Relaxed crystal structures

Mg2In2SeS4 (P-3m1), relaxed in HSE06+D3:
{"group": "P-3m1", "cell": {"a": 3.847, "c": 15.485}, "sites": [["Mg", "2d", "1/3", "2/3", 0.1014], ["In", "2d", "1/3", "2/3", 0.6658], ["Se", "1a", 0, 0, 0], ["S", "2d", "1/3", "2/3", 0.4066], ["S", "2d", "1/3", "2/3", 0.8182]]}

Ca2Ga2SeS4 (P-3m1), relaxed in HSE06+D3:
{"group": "P-3m1", "cell": {"a": 3.841, "c": 15.769}, "sites": [["Ca", "2d", "1/3", "2/3", 0.1133], ["Ga", "2d", "1/3", "2/3", 0.6508], ["Se", "1a", 0, 0, 0], ["S", "2d", "1/3", "2/3", 0.4062], ["S", "2d", "1/3", "2/3", 0.7884]]}

Mg2In2TeS4 (P-3m1), relaxed in HSE06+D3:
{"group": "P-3m1", "cell": {"a": 3.923, "c": 15.693}, "sites": [["Mg", "2d", "1/3", "2/3", 0.1134], ["In", "2d", "1/3", "2/3", 0.6593], ["Te", "1a", 0, 0, 0], ["S", "2d", "1/3", "2/3", 0.4089], ["S", "2d", "1/3", "2/3", 0.8103]]}

Mg2Ga2SeS4 (P-3m1), relaxed in HSE06+D3:
{"group": "P-3m1", "cell": {"a": 3.698, "c": 15.107}, "sites": [["Mg", "2d", "1/3", "2/3", 0.1058], ["Ga", "2d", "1/3", "2/3", 0.664], ["Se", "1a", 0, 0, 0], ["S", "2d", "1/3", "2/3", 0.4001], ["S", "2d", "1/3", "2/3", 0.808]]}

Ca2In2SeS4 (P-3m1), relaxed in HSE06+D3:
{"group": "P-3m1", "cell": {"a": 4.017, "c": 15.931}, "sites": [["Ca", "2d", "1/3", "2/3", 0.1089], ["In", "2d", "1/3", "2/3", 0.6514], ["Se", "1a", 0, 0, 0], ["S", "2d", "1/3", "2/3", 0.4118], ["S", "2d", "1/3", "2/3", 0.799]]}

Sr2In2SeS4 (P-3m1), relaxed in HSE06+D3:
{"group": "P-3m1", "cell": {"a": 4.136, "c": 16.161}, "sites": [["Sr", "2d", "1/3", "2/3", 0.1156], ["In", "2d", "1/3", "2/3", 0.6396], ["Se", "1a", 0, 0, 0], ["S", "2d", "1/3", "2/3", 0.4171], ["S", "2d", "1/3", "2/3", 0.7852]]}
